Relaxed surfaces of PtSi2 (Fm-3m)

Miller indices refer to the conventional cell with roughly a = 5.8 Å. A slab's termination, or an adsorbate's site, needn't be the most stable one. Unless it was free, the lattice is the bulk crystal's, which may come from another functional.

A (111) slab (3 Pt and 6 Si atoms), relaxed in r2SCAN:
9
Lattice="4.0768 0 0 -2.0384 3.5306 0 0 0 22.5417" pbc="T T F"
Si 2.038 1.177 7.256
Pt 0 0 8.004
Si 0 2.354 8.758
Si 0 0 10.441
Pt 0 2.354 11.271
Si 2.038 1.177 12.1
Si 0 2.354 13.783
Pt 2.038 1.177 14.537
Si 0 0 15.286

A (111) slab with H added as an adsorbate (1 H, 9 Pt and 18 Si atoms), relaxed in r2SCAN with the first 15 atoms held:
28
Lattice="0 7.0612 0 -6.1152 3.5306 0 0 0 22.5417" pbc="T T F"
Si -2.038 1.177 6.006
Si -4.077 4.707 6.006
Si 0 4.707 6.006
Pt 0 0 6.754
Pt -2.038 3.531 6.754
Pt -4.077 7.061 6.754
Si -4.077 2.354 7.508
Si 0 2.354 7.508
Si -2.038 5.884 7.508
Si 0 0 9.191
Si -2.038 3.531 9.191
Si -4.077 7.061 9.191
Pt -4.077 2.354 10.021
Pt 0 2.354 10.021
Pt -2.038 5.884 10.021
Si -2.038 1.176 10.88
Si -4.077 4.707 10.88
Si 0 4.708 10.88
Si 0 2.346 12.565
Si -4.083 2.357 12.565
Si -2.032 5.888 12.565
Pt -2.041 1.178 13.303
Pt -4.075 4.709 13.303
Pt 0 4.705 13.303
Si -2.039 3.531 14.09
Si -4.077 7.061 14.09
Si 0 0 14.207
H -0.001 7.061 15.699

A (111) slab with CO added as an adsorbate (1 C, 1 O, 9 Pt and 18 Si atoms), relaxed in r2SCAN with the first 15 atoms held:
29
Lattice="0 7.0612 0 -6.1152 3.5306 0 0 0 22.5417" pbc="T T F"
Si -2.038 1.177 6.006
Si -4.077 4.707 6.006
Si 0 4.707 6.006
Pt 0 0 6.754
Pt -2.038 3.531 6.754
Pt -4.077 7.061 6.754
Si -4.077 2.354 7.508
Si 0 2.354 7.508
Si -2.038 5.884 7.508
Si 0 0 9.191
Si -2.038 3.531 9.191
Si -4.077 7.061 9.191
Pt -4.077 2.354 10.021
Pt 0 2.354 10.021
Pt -2.038 5.884 10.021
Si -2.036 1.176 10.876
Si -4.079 4.706 10.876
Si 0 4.71 10.876
Si -0.001 2.398 12.545
Si -2.078 5.861 12.545
Si -4.038 9.392 12.545
Pt -4.099 4.694 13.306
Pt 0 4.732 13.306
Pt -2.017 8.225 13.306
Si -2.039 3.53 14.145
Si -4.077 7.061 14.145
Si 0 7.061 14.098
C -6.113 3.531 15.935
O -6.112 3.531 17.08

A (111) slab with CO added as an adsorbate (1 C, 1 O, 9 Pt and 18 Si atoms), relaxed in r2SCAN with the first 15 atoms held:
29
Lattice="0 7.0612 0 -6.1152 3.5306 0 0 0 22.5417" pbc="T T F"
Si -2.038 1.177 6.006
Si -4.077 4.707 6.006
Si 0 4.707 6.006
Pt 0 0 6.754
Pt -2.038 3.531 6.754
Pt -4.077 7.061 6.754
Si -4.077 2.354 7.508
Si 0 2.354 7.508
Si -2.038 5.884 7.508
Si 0 0 9.191
Si -2.038 3.531 9.191
Si -4.077 7.061 9.191
Pt -4.077 2.354 10.021
Pt 0 2.354 10.021
Pt -2.038 5.884 10.021
Si -2.038 1.177 10.849
Si -4.077 4.707 10.849
Si 0 4.707 10.849
Si -6.114 5.884 12.532
Si -2.038 5.885 12.532
Si -4.077 9.414 12.532
Pt -2.037 1.177 13.29
Pt -4.077 4.707 13.291
Pt 0 4.707 13.29
Si -2.039 3.531 14.031
Si -4.076 7.062 14.034
Si 0 7.06 14.034
C -0.873 2.858 17.269
O -6.012 5.825 17.309
